Relaxed structures: NbAu2

In NbAu2, one Au atom in 24 was replaced by Li, Cu or Pt. All runs used one cell of 36 atoms, in which the atoms and the lattice relaxed.

NbAu2 (Cmcm), relaxed in HSE06:
{"group": "Cmcm", "cell": {"a": 8.547, "b": 5.03, "c": 4.81}, "sites": [["Au", "8g", 0.1662, 0.3238, 0.75], ["Nb", "4c", 0, 0.1678, 0.25]]}

Li substituting for Au in NbAu2 (Cmcm), 1 in 24, relaxed in r2SCAN:
36
Lattice="8.5724 0.0066 0 -4.2805 7.5484 0 0 0 9.6058" pbc="T T T"
Li 5.803 0.817 1.201
Nb 0.126 0.857 1.201
Au 3.021 0.901 1.201
Au -1.428 3.33 1.201
Au 1.449 3.408 1.201
Nb 4.311 3.389 1.201
Nb -0.01 5.845 1.201
Au -2.842 5.931 1.201
Au 2.862 5.99 1.201
Au 7.114 1.601 3.502
Au 1.418 1.616 3.614
Nb 4.296 1.67 3.631
Au 2.859 4.143 3.592
Au 5.703 4.143 3.597
Nb -0.011 4.153 3.597
Au -1.421 6.653 3.598
Au 1.413 6.669 3.553
Nb 4.27 6.698 3.588
Nb -0.042 0.888 6.004
Au 2.851 0.908 6.004
Au 5.711 0.927 6.004
Au -1.44 3.427 6.004
Au 1.406 3.436 6.004
Nb 4.262 3.405 6.004
Nb -0.012 5.919 6.004
Au -2.888 5.953 6.004
Au 2.835 5.966 6.004
Au 1.418 1.616 8.393
Nb 4.296 1.67 8.376
Au 2.859 4.143 8.415
Au 5.703 4.143 8.411
Nb -0.011 4.153 8.411
Au -1.421 6.653 8.41
Nb 4.27 6.698 8.419
Au 7.114 1.601 8.505
Au 1.413 6.669 8.455

Li substituting for Au in NbAu2 (Cmcm), 1 in 24, relaxed in PBEsol:
36
Lattice="8.5211 0.0046 0 -4.2565 7.4756 0 0 0 9.5225" pbc="T T T"
Li 5.763 0.817 1.19
Nb 0.104 0.871 1.19
Au 2.984 0.902 1.19
Au -1.421 3.316 1.19
Au 1.431 3.385 1.19
Nb 4.279 3.375 1.19
Nb -0.013 5.823 1.19
Au -2.834 5.881 1.19
Au 2.844 5.929 1.19
Au 7.078 1.577 3.481
Au 1.404 6.591 3.529
Au 1.408 1.587 3.58
Nb 4.271 1.626 3.591
Nb -0.009 4.089 3.563
Au 2.844 4.089 3.562
Au 5.666 4.087 3.567
Au -1.411 6.576 3.567
Nb 4.246 6.605 3.557
Nb -0.032 0.906 5.952
Au 2.839 0.915 5.952
Au 5.677 0.93 5.952
Au -1.426 3.407 5.952
Au 1.396 3.417 5.952
Nb 4.237 3.397 5.952
Au -2.869 5.908 5.952
Nb -0.012 5.89 5.952
Au 2.824 5.919 5.952
Au 1.408 1.587 8.324
Nb 4.271 1.626 8.312
Nb -0.009 4.089 8.34
Au 2.844 4.089 8.341
Au 5.666 4.087 8.336
Au -1.411 6.576 8.336
Nb 4.246 6.605 8.346
Au 7.078 1.577 8.423
Au 1.404 6.591 8.374

Li substituting for Au in NbAu2 (Cmcm), 1 in 24, relaxed in HSE06:
36
Lattice="8.5382 0.0029 0 -4.2666 7.5438 0 0 0 9.591" pbc="T T T"
Nb 0.109 0.839 1.199
Li 5.762 0.814 1.199
Au 2.983 0.886 1.199
Au -1.431 3.319 1.199
Au 1.444 3.39 1.199
Nb 4.289 3.365 1.199
Nb -0.009 5.824 1.199
Au -2.828 5.915 1.199
Au 2.842 5.969 1.199
Au 7.086 1.617 3.51
Au 1.418 1.634 3.608
Nb 4.279 1.688 3.626
Nb -0.012 4.175 3.592
Au 2.843 4.158 3.586
Au 5.684 4.155 3.589
Au -1.418 6.667 3.592
Au 1.413 6.681 3.551
Nb 4.256 6.71 3.583
Nb -0.04 0.863 5.994
Au 2.835 0.879 5.994
Au 5.688 0.894 5.994
Au -1.442 3.4 5.994
Au 1.404 3.408 5.994
Nb 4.244 3.368 5.994
Au -2.872 5.923 5.994
Nb -0.013 5.882 5.994
Au 2.824 5.929 5.994
Au 1.418 1.634 8.38
Nb 4.279 1.688 8.363
Nb -0.012 4.175 8.396
Au 2.843 4.158 8.403
Au 5.684 4.155 8.4
Au -1.418 6.667 8.397
Au 1.413 6.681 8.438
Nb 4.256 6.71 8.406
Au 7.086 1.617 8.478

Cu substituting for Au in NbAu2 (Cmcm), 1 in 24, relaxed in r2SCAN:
36
Lattice="8.5668 0.0053 0 -4.2788 7.5289 0 0 0 9.6135" pbc="T T T"
Nb 0.032 0.867 1.202
Au 2.945 0.893 1.202
Cu 5.715 0.914 1.202
Au -1.425 3.367 1.202
Au 1.439 3.411 1.202
Nb 4.32 3.356 1.202
Au -2.857 5.923 1.202
Nb 0.007 5.884 1.202
Au 2.85 5.981 1.202
Au 7.119 1.593 3.53
Au 1.418 1.601 3.602
Nb 4.305 1.639 3.589
Nb 0.002 4.142 3.601
Au 2.866 4.116 3.595
Au 5.704 4.122 3.61
Au -1.418 6.623 3.605
Au 1.418 6.64 3.569
Nb 4.282 6.664 3.602
Nb -0.025 0.887 6.008
Au 2.861 0.916 6.008
Au 5.705 0.922 6.008
Au -1.426 3.416 6.008
Au 1.415 3.424 6.008
Nb 4.268 3.39 6.008
Au -2.873 5.938 6.008
Nb -0.003 5.903 6.008
Au 2.847 5.944 6.008
Au 1.418 1.601 8.415
Nb 4.305 1.639 8.428
Nb 0.002 4.142 8.416
Au 2.866 4.116 8.422
Au 5.704 4.122 8.407
Au -1.418 6.623 8.412
Au 1.418 6.64 8.448
Nb 4.282 6.664 8.414
Au 7.119 1.593 8.487

Cu substituting for Au in NbAu2 (Cmcm), 1 in 24, relaxed in PBEsol:
36
Lattice="8.5084 0.0034 0 -4.2513 7.4619 0 0 0 9.5297" pbc="T T T"
Nb 0.022 0.878 1.191
Au 2.916 0.896 1.191
Cu 5.67 0.908 1.191
Au -1.417 3.348 1.191
Nb 4.281 3.35 1.191
Au 1.421 3.388 1.191
Au -2.842 5.877 1.191
Nb 0.006 5.858 1.191
Au 2.831 5.926 1.191
Au 7.074 1.57 3.507
Au 1.407 6.569 3.544
Au 1.407 1.577 3.571
Nb 4.275 1.6 3.555
Nb 0 4.083 3.568
Au 2.848 4.069 3.565
Au 5.662 4.073 3.577
Au -1.406 6.555 3.573
Nb 4.252 6.581 3.569
Nb -0.019 0.901 5.956
Au 2.846 0.918 5.956
Au 5.666 0.922 5.956
Au -1.414 3.398 5.956
Au 1.404 3.403 5.956
Nb 4.242 3.381 5.956
Au -2.853 5.895 5.956
Nb -0.002 5.873 5.956
Au 2.833 5.898 5.956
Au 1.407 1.577 8.342
Nb 0 4.083 8.344
Au 2.848 4.069 8.347
Au 5.662 4.073 8.336
Au -1.406 6.555 8.339
Nb 4.252 6.581 8.343
Nb 4.275 1.6 8.357
Au 7.074 1.57 8.406
Au 1.407 6.569 8.368

Cu substituting for Au in NbAu2 (Cmcm), 1 in 24, relaxed in HSE06:
36
Lattice="8.5286 0.0033 0 -4.2615 7.5307 0 0 0 9.5969" pbc="T T T"
Nb 0.027 0.843 1.2
Au 2.92 0.876 1.2
Cu 5.69 0.888 1.2
Au -1.424 3.349 1.2
Nb 4.296 3.335 1.2
Au 1.435 3.39 1.2
Au -2.839 5.904 1.2
Nb 0.007 5.858 1.2
Au 2.834 5.953 1.2
Au 7.086 1.617 3.535
Au 1.416 1.627 3.597
Nb 4.281 1.666 3.592
Au 2.848 4.142 3.589
Au 5.684 4.144 3.601
Nb 0 4.174 3.596
Au -1.416 6.65 3.597
Au 1.417 6.665 3.564
Nb 4.262 6.691 3.596
Nb -0.024 0.855 5.998
Au 2.841 0.883 5.998
Au 5.682 0.889 5.998
Au -1.425 3.389 5.998
Au 1.412 3.396 5.998
Nb 4.249 3.356 5.998
Au -2.856 5.909 5.998
Nb -0.005 5.869 5.998
Au 2.832 5.912 5.998
Au 1.416 1.627 8.399
Nb 4.281 1.666 8.404
Au 2.848 4.142 8.407
Au 5.684 4.144 8.395
Nb 0 4.174 8.4
Au -1.416 6.65 8.399
Au 1.417 6.665 8.432
Nb 4.262 6.691 8.401
Au 7.086 1.617 8.461

Pt substituting for Au in NbAu2 (Cmcm), 1 in 24, relaxed in r2SCAN:
36
Lattice="8.5848 -0.003 0 -4.2951 7.5328 0 0 0 9.6214" pbc="T T T"
Nb -0.071 0.892 1.203
Au 2.844 0.916 1.203
Pt 5.704 0.903 1.203
Au 1.406 3.439 1.203
Nb 4.299 3.375 1.203
Au -1.432 3.451 1.203
Au -2.884 5.946 1.203
Au 2.867 5.933 1.203
Nb 0.006 5.966 1.203
Nb 4.308 1.6 3.536
Au 1.417 1.595 3.6
Au 7.16 1.593 3.607
Nb 0.002 4.14 3.606
Au 2.874 4.091 3.606
Au 5.713 4.099 3.614
Au -1.427 6.613 3.61
Au 1.426 6.614 3.602
Nb 4.291 6.649 3.613
Nb 0.014 0.882 6.013
Au 2.886 0.92 6.013
Au 5.709 0.918 6.013
Au -1.413 3.422 6.013
Au 1.431 3.424 6.013
Nb 4.298 3.387 6.013
Au -2.864 5.937 6.013
Nb 0.011 5.903 6.013
Au 2.875 5.935 6.013
Au 1.417 1.595 8.427
Au 7.16 1.593 8.419
Nb 0.002 4.14 8.421
Au 2.874 4.091 8.421
Au 5.713 4.099 8.413
Au -1.427 6.613 8.417
Au 1.426 6.614 8.425
Nb 4.291 6.649 8.414
Nb 4.308 1.6 8.49

Pt substituting for Au in NbAu2 (Cmcm), 1 in 24, relaxed in PBEsol:
36
Lattice="8.5216 -0.003 0 -4.2634 7.4669 0 0 0 9.5421" pbc="T T T"
Nb -0.058 0.901 1.193
Au 2.831 0.913 1.193
Pt 5.66 0.901 1.193
Au -1.418 3.419 1.193
Au 1.398 3.411 1.193
Nb 4.268 3.364 1.193
Au -2.861 5.899 1.193
Nb 0.008 5.921 1.193
Au 2.849 5.888 1.193
Nb 4.275 1.573 3.519
Au 1.406 1.574 3.572
Au 7.108 1.573 3.577
Nb 0 4.087 3.577
Au 2.853 4.051 3.576
Au 5.67 4.059 3.582
Au -1.415 6.55 3.579
Au 1.413 6.55 3.571
Nb 4.258 6.571 3.582
Nb 0.009 0.896 5.964
Au 2.863 0.917 5.964
Au 5.666 0.916 5.964
Au -1.404 3.401 5.964
Au 1.417 3.401 5.964
Nb 4.266 3.376 5.964
Au -2.847 5.892 5.964
Nb 0.009 5.871 5.964
Au 2.853 5.889 5.964
Au 5.67 4.059 8.346
Au -1.415 6.55 8.349
Nb 4.258 6.571 8.346
Au 1.406 1.574 8.356
Nb 4.275 1.573 8.409
Au 7.108 1.573 8.351
Nb 0 4.087 8.351
Au 2.853 4.051 8.352
Au 1.413 6.55 8.357

Pt substituting for Au in NbAu2 (Cmcm), 1 in 24, relaxed in HSE06:
36
Lattice="8.5428 -0.0033 0 -4.2742 7.5307 0 0 0 9.5998" pbc="T T T"
Nb -0.078 0.86 1.2
Au 2.828 0.894 1.2
Pt 5.686 0.884 1.2
Au -1.43 3.43 1.2
Au 1.402 3.414 1.2
Nb 4.275 3.351 1.2
Au -2.868 5.922 1.2
Nb 0.001 5.942 1.2
Au 2.845 5.904 1.2
Nb 4.288 1.623 3.524
Au 1.416 1.616 3.589
Au 7.121 1.618 3.6
Au 2.857 4.11 3.6
Au 5.689 4.12 3.605
Nb 0.003 4.166 3.594
Au -1.423 6.633 3.604
Au 1.422 6.636 3.592
Nb 4.268 6.676 3.604
Nb 0.018 0.849 6
Au 2.87 0.9 6
Au 5.686 0.895 6
Au -1.409 3.398 6
Au 1.426 3.398 6
Nb 4.279 3.363 6
Au -2.846 5.911 6
Nb 0.013 5.873 6
Au 2.855 5.908 6
Au 1.416 1.616 8.41
Au 7.121 1.618 8.4
Au 2.857 4.11 8.4
Au 5.689 4.12 8.395
Nb 0.003 4.166 8.405
Au -1.423 6.633 8.396
Au 1.422 6.636 8.408
Nb 4.268 6.676 8.396
Nb 4.288 1.623 8.476
